Relaxed crystal structures

GaSi (R-3m), relaxed in r2SCAN:
{"group": "R-3m", "cell": {"a": 3.764, "c": 21.15}, "sites": [["Ga", "6c", 0, 0, 0.2004], ["Si", "6c", 0, 0, 0.314]]}

GaSi (F-43m), relaxed in r2SCAN:
{"group": "F-43m", "cell": {"a": 5.6}, "sites": [["Ga", "4a", 0, 0, 0], ["Si", "4c", 0.25, 0.25, 0.25]]}

GaSi (P-3m1), relaxed in r2SCAN:
{"group": "P-3m1", "cell": {"a": 4.119, "c": 5.949}, "sites": [["Si", "2c", 0, 0, 0.2029], ["Ga", "2d", "1/3", "2/3", 0.2634]]}

GaSi (Pmma), relaxed in r2SCAN:
{"group": "Pmma", "cell": {"a": 3.86, "b": 3.853, "c": 102.856}, "sites": [["Si", "2e", 0.25, 0, 0.0066], ["Si", "2f", 0.25, 0.5, 0.0198], ["Si", "2f", 0.25, 0.5, 0.967], ["Si", "2e", 0.25, 0, 0.9537], ["Si", "2e", 0.25, 0, 0.0595], ["Si", "2f", 0.25, 0.5, 0.0727], ["Si", "2f", 0.25, 0.5, 0.9141], ["Si", "2e", 0.25, 0, 0.9009], ["Si", "2e", 0.25, 0, 0.1123], ["Si", "2f", 0.25, 0.5, 0.1256], ["Si", "2f", 0.25, 0.5, 0.8612], ["Si", "2e", 0.25, 0, 0.848], ["Si", "2e", 0.25, 0, 0.1652], ["Si", "2f", 0.25, 0.5, 0.1784], ["Si", "2f", 0.25, 0.5, 0.8084], ["Si", "2e", 0.25, 0, 0.7952], ["Si", "2e", 0.25, 0, 0.218], ["Si", "2f", 0.25, 0.5, 0.2313], ["Si", "2f", 0.25, 0.5, 0.7555], ["Si", "2e", 0.25, 0, 0.7422], ["Ga", "2e", 0.25, 0, 0.2727], ["Ga", "2f", 0.25, 0.5, 0.7194], ["Ga", "2f", 0.25, 0.5, 0.3024], ["Ga", "2e", 0.25, 0, 0.7006], ["Ga", "2e", 0.25, 0, 0.3216], ["Ga", "2f", 0.25, 0.5, 0.6736], ["Ga", "2f", 0.25, 0.5, 0.3505], ["Ga", "2e", 0.25, 0, 0.6542], ["Ga", "2e", 0.25, 0, 0.3716], ["Ga", "2f", 0.25, 0.5, 0.6292], ["Ga", "2f", 0.25, 0.5, 0.3962], ["Ga", "2e", 0.25, 0, 0.6081], ["Ga", "2e", 0.25, 0, 0.4205], ["Ga", "2f", 0.25, 0.5, 0.5841], ["Ga", "2f", 0.25, 0.5, 0.4417], ["Ga", "2e", 0.25, 0, 0.5592], ["Ga", "2e", 0.25, 0, 0.4676], ["Ga", "2f", 0.25, 0.5, 0.5382], ["Ga", "2f", 0.25, 0.5, 0.4898], ["Ga", "2e", 0.25, 0, 0.5125]]}

GaSi (P-1), relaxed in r2SCAN:
{"group": "P-1", "cell": {"a": 6.554, "b": 6.345, "c": 38.202, "alpha": 92.39, "beta": 87.53, "gamma": 90.1}, "sites": [["Si", "2i", 0.5762, 0.5698, 0.0252], ["Si", "2i", 0.5761, 0.9428, 0.0252], ["Si", "2i", 0.9113, 0.0698, 0.0252], ["Si", "2i", 0.9112, 0.4428, 0.0252], ["Si", "2i", 0.0636, 0.5824, 0.0757], ["Si", "2i", 0.0635, 0.9554, 0.0756], ["Si", "2i", 0.3987, 0.0825, 0.0756], ["Si", "2i", 0.3986, 0.4555, 0.0757], ["Si", "2i", 0.5512, 0.5954, 0.1261], ["Si", "2i", 0.5512, 0.968, 0.126], ["Si", "2i", 0.8859, 0.095, 0.126], ["Si", "2i", 0.8859, 0.4677, 0.1261], ["Si", "2i", 0.0391, 0.6078, 0.1765], ["Si", "2i", 0.0404, 0.9787, 0.1761], ["Si", "2i", 0.3717, 0.1094, 0.1761], ["Si", "2i", 0.3728, 0.4805, 0.1765], ["Si", "2i", 0.5262, 0.6211, 0.2266], ["Si", "2i", 0.5266, 0.9923, 0.2256], ["Si", "2i", 0.8606, 0.1206, 0.2256], ["Si", "2i", 0.8607, 0.4922, 0.2266], ["Ga", "2i", 0.9737, 0.6155, 0.2836], ["Ga", "2i", 0.4569, 0.1221, 0.2854], ["Ga", "2i", 0.3843, 0.5265, 0.2836], ["Ga", "2i", 0.9003, 0.0208, 0.2854], ["Ga", "2i", 0.1213, 0.2938, 0.3215], ["Ga", "2i", 0.6266, 0.7917, 0.3207], ["Ga", "2i", 0.2181, 0.867, 0.3215], ["Ga", "2i", 0.7132, 0.3684, 0.3207], ["Ga", "2i", 0.1997, 0.3893, 0.3832], ["Ga", "2i", 0.6971, 0.889, 0.3829], ["Ga", "2i", 0.1085, 0.8026, 0.3832], ["Ga", "2i", 0.6113, 0.3026, 0.3829], ["Ga", "2i", 0.8514, 0.5608, 0.4197], ["Ga", "2i", 0.3517, 0.0613, 0.4197], ["Ga", "2i", 0.439, 0.649, 0.4197], ["Ga", "2i", 0.9383, 0.1485, 0.4197], ["Ga", "2i", 0.9236, 0.6643, 0.4816], ["Ga", "2i", 0.4234, 0.1642, 0.4816], ["Ga", "2i", 0.3354, 0.5765, 0.4816], ["Ga", "2i", 0.8356, 0.0769, 0.4816]]}

GaSi (P-1), relaxed in r2SCAN:
{"group": "P-1", "cell": {"a": 7.686, "b": 7.642, "c": 31.989, "alpha": 85.11, "beta": 93.95, "gamma": 120.21}, "sites": [["Ga", "2i", 0.159, 0.9968, 0.0094], ["Ga", "2i", 0.4904, 0.6632, 0.0128], ["Ga", "2i", 0.8247, 0.3324, 0.012], ["Ga", "2i", 0.6713, 0.9862, 0.0632], ["Ga", "2i", 0.9922, 0.647, 0.0601], ["Ga", "2i", 0.3313, 0.3133, 0.059], ["Ga", "2i", 0.3493, 0.9598, 0.0808], ["Ga", "2i", 0.6834, 0.6369, 0.0849], ["Ga", "2i", 0.027, 0.3088, 0.0841], ["Ga", "2i", 0.8602, 0.9642, 0.1377], ["Ga", "2i", 0.2142, 0.6191, 0.1321], ["Ga", "2i", 0.5227, 0.2788, 0.1313], ["Ga", "2i", 0.1782, 0.9612, 0.1497], ["Ga", "2i", 0.5425, 0.6138, 0.1607], ["Ga", "2i", 0.845, 0.2985, 0.1565], ["Ga", "2i", 0.0427, 0.64, 0.1979], ["Ga", "2i", 0.3901, 1.0162, 0.2178], ["Ga", "2i", 0.7093, 0.9777, 0.2109], ["Ga", "2i", 0.3574, 0.6298, 0.2221], ["Ga", "2i", 0.6748, 0.4218, 0.215], ["Si", "2i", 0.3073, 0.9745, 0.2913], ["Si", "2i", 0.8038, 0.9743, 0.2862], ["Si", "2i", 0.3098, 0.4779, 0.2925], ["Si", "2i", 0.7904, 0.4664, 0.2893], ["Si", "2i", 0.4709, 0.2974, 0.3177], ["Si", "2i", 0.9713, 0.3005, 0.312], ["Si", "2i", 0.4824, 0.8063, 0.3171], ["Si", "2i", 0.9706, 0.799, 0.3117], ["Si", "2i", 0.4822, 0.279, 0.391], ["Si", "2i", 0.9815, 0.2804, 0.3868], ["Si", "2i", 0.4873, 0.7819, 0.3905], ["Si", "2i", 0.9813, 0.7793, 0.3866], ["Si", "2i", 0.657, 0.608, 0.4146], ["Si", "2i", 0.1523, 0.6071, 0.4122], ["Si", "2i", 0.657, 0.1094, 0.4147], ["Si", "2i", 0.1489, 0.1048, 0.4127], ["Si", "2i", 0.6669, 0.5872, 0.4886], ["Si", "2i", 0.1625, 0.5857, 0.4864], ["Si", "2i", 0.6669, 0.0875, 0.4886], ["Si", "2i", 0.1622, 0.0854, 0.4866]]}

GaSi (P-1), relaxed in r2SCAN:
{"group": "P-1", "cell": {"a": 5.489, "b": 3.866, "c": 76.34, "alpha": 88.67, "beta": 89.64, "gamma": 89.66}, "sites": [["Si", "2i", 0.6244, 0.4948, 0.0126], ["Si", "2i", 0.8735, 0.9937, 0.0126], ["Si", "2i", 0.1223, 0.9832, 0.0377], ["Si", "2i", 0.3714, 0.4821, 0.0377], ["Si", "2i", 0.6201, 0.4717, 0.0629], ["Si", "2i", 0.8693, 0.9706, 0.0629], ["Si", "2i", 0.118, 0.9601, 0.088], ["Si", "2i", 0.3672, 0.4591, 0.088], ["Si", "2i", 0.6159, 0.4486, 0.1131], ["Si", "2i", 0.8651, 0.9476, 0.1131], ["Si", "2i", 0.1139, 0.937, 0.1383], ["Si", "2i", 0.363, 0.436, 0.1383], ["Si", "2i", 0.6118, 0.4255, 0.1634], ["Si", "2i", 0.8609, 0.9245, 0.1634], ["Si", "2i", 0.1102, 0.9139, 0.1885], ["Si", "2i", 0.3585, 0.4129, 0.1886], ["Si", "2i", 0.6098, 0.403, 0.2135], ["Si", "2i", 0.8546, 0.9005, 0.2135], ["Si", "2i", 0.1074, 0.8937, 0.2381], ["Si", "2i", 0.355, 0.387, 0.2383], ["Ga", "2i", -0.0521, -0.0081, 0.2673], ["Ga", "2i", 0.4934, 0.2308, 0.2677], ["Ga", "2i", 0.3021, 0.7073, 0.2867], ["Ga", "2i", 0.8167, 0.5044, 0.2883], ["Ga", "2i", 0.2644, 0.5905, 0.319], ["Ga", "2i", 0.7638, 0.5753, 0.3203], ["Ga", "2i", 0.0212, 0.0743, 0.3364], ["Ga", "2i", 0.519, 0.0761, 0.3363], ["Ga", "2i", 0.0098, 0.0597, 0.3689], ["Ga", "2i", 0.5099, 0.0608, 0.369], ["Ga", "2i", 0.2596, 0.5525, 0.3854], ["Ga", "2i", 0.7598, 0.5524, 0.3855], ["Ga", "2i", 0.2569, 0.5393, 0.4181], ["Ga", "2i", 0.7569, 0.5383, 0.4181], ["Ga", "2i", 0.0056, 0.031, 0.4346], ["Ga", "2i", 0.5055, 0.031, 0.4346], ["Ga", "2i", 0.0029, 0.0152, 0.4672], ["Ga", "2i", 0.5029, 0.0156, 0.4672], ["Ga", "2i", 0.2518, 0.5079, 0.4837], ["Ga", "2i", 0.7517, 0.5081, 0.4837]]}

GaSi (C2221), relaxed in r2SCAN:
{"group": "C222_1", "cell": {"a": 6.331, "b": 30.601, "c": 6.625}, "sites": [["Ga", "8c", 0.042, 0.0853, 0.4571], ["Ga", "8c", 0.0496, 0.4167, 0.0285], ["Ga", "8c", 0.2122, 0.0401, 0.7917], ["Ga", "8c", 0.2129, 0.4606, 0.7038], ["Si", "8c", 0.0642, 0.1565, 0.9163], ["Si", "8c", 0.0632, 0.2187, 0.4158], ["Si", "8c", 0.0635, 0.3421, 0.4158], ["Si", "8c", 0.0653, 0.2808, 0.9146]]}
